Relaxed surfaces of InAs (P42/mnm)

Miller indices refer to the conventional cell with roughly a = 7.4 Å, c = 4.3 Å. A slab's termination, or an adsorbate's site, needn't be the most stable one. Unless it was free, the lattice is the bulk crystal's, which may come from another functional.

A (100) slab (8 As and 8 In atoms), relaxed in r2SCAN+rVV10:
16
Lattice="4.3117 0 0 0 7.416 0 0 0 26.5392" pbc="T T F"
As 0 5.227 6.973
In 0 2.816 7.824
As 2.156 1.374 8.166
In 2.156 6.01 8.269
In 2.156 1.327 10.85
As 2.156 6.097 10.945
As 0 2.406 11.874
In 0 5.075 12.006
In 0 2.341 14.533
As 0 5.009 14.665
As 2.156 1.319 15.594
In 2.156 6.089 15.69
In 2.156 1.406 18.27
As 2.156 6.042 18.374
In 0 4.6 18.715
As 0 2.189 19.567

A (301) slab (20 As and 20 In atoms), relaxed in r2SCAN+rVV10:
40
Lattice="7.416 0 0 0 14.9101 0 0 0 23.1099" pbc="T T F"
As 1.354 1.419 7.06
As 5.928 6.097 7.053
As 2.354 8.874 7.06
As 5.196 13.552 7.053
In 0.973 6.768 7.596
In 2.735 14.223 7.596
In 6.383 0.776 7.892
In 4.741 8.231 7.892
In 2.375 2.512 9.233
In 1.333 9.967 9.233
As 5.074 2.544 9.302
As 6.05 9.999 9.302
In 6.151 4.948 9.463
As 1.422 4.959 9.487
As 2.286 12.414 9.487
In 4.973 12.403 9.463
In 2.475 6.284 11.486
As 5.145 6.279 11.506
In 1.233 13.739 11.486
As 5.979 13.735 11.506
In 4.941 1.249 11.623
As 2.271 1.254 11.604
As 1.437 8.709 11.604
In 6.183 8.704 11.623
In 1.265 2.586 13.647
As 5.994 2.574 13.623
In 2.443 10.041 13.647
As 5.13 10.029 13.623
As 2.342 4.989 13.808
As 1.366 12.444 13.808
In 5.041 5.021 13.877
In 6.083 12.476 13.877
In 1.033 6.757 15.217
In 2.675 14.212 15.217
In 6.443 0.765 15.514
In 4.681 8.22 15.514
As 1.488 1.436 16.056
As 6.062 6.115 16.05
As 2.22 8.891 16.056
As 5.062 13.57 16.05

A (110) slab (12 As and 12 In atoms), relaxed in r2SCAN+rVV10:
24
Lattice="4.3117 0 0 0 10.4877 0 0 0 30.0716" pbc="T T F"
As 0 2.289 7.426
In 2.156 3.611 8.212
As 2.156 6.051 8.996
In 0 0.702 9.418
In 0 5.71 10.468
As 2.156 10.318 10.586
As 0 3.442 12.045
In 2.156 1.955 12.299
As 0 7.243 12.689
In 2.156 8.714 12.799
In 0 5.027 14.172
As 2.156 0.332 14.412
As 2.156 4.912 15.66
In 0 0.217 15.899
In 2.156 7.018 17.272
As 0 8.488 17.382
In 2.156 3.289 17.773
As 0 1.802 18.027
As 2.156 5.414 19.485
In 0 10.022 19.603
In 0 4.542 20.654
As 2.156 9.681 21.076
In 2.156 1.633 21.86
As 0 2.955 22.646

A (201) slab (16 As and 16 In atoms), relaxed in r2SCAN+rVV10:
32
Lattice="7.416 0 0 0 11.3736 0 0 0 24.8159" pbc="T T F"
As 5.956 8.902 6.977
As 2.387 0.219 7.6
In 0.968 9.45 7.738
In 4.789 10.82 8.248
As 5.19 4.814 8.285
In 2.768 5.256 9.006
In 5.951 7.202 9.058
As 1.241 7.313 9.296
In 1.383 0.892 9.944
As 6.101 0.956 9.926
In 5.074 3.318 10.492
As 2.38 3.23 10.659
As 5.024 8.289 11.298
In 2.353 8.24 11.515
As 1.349 10.597 12.048
In 6.105 10.609 11.962
As 6.067 4.182 12.768
In 1.311 4.171 12.854
In 5.063 6.539 13.301
As 2.392 6.49 13.518
As 5.035 0.176 14.157
In 2.342 0.088 14.324
As 1.315 2.449 14.89
In 6.033 2.513 14.872
As 6.175 7.466 15.52
In 1.465 7.577 15.758
In 4.648 9.524 15.81
As 2.225 9.965 16.531
In 2.627 3.959 16.568
In 6.448 5.329 17.078
As 5.029 3.187 17.216
As 1.46 5.877 17.839
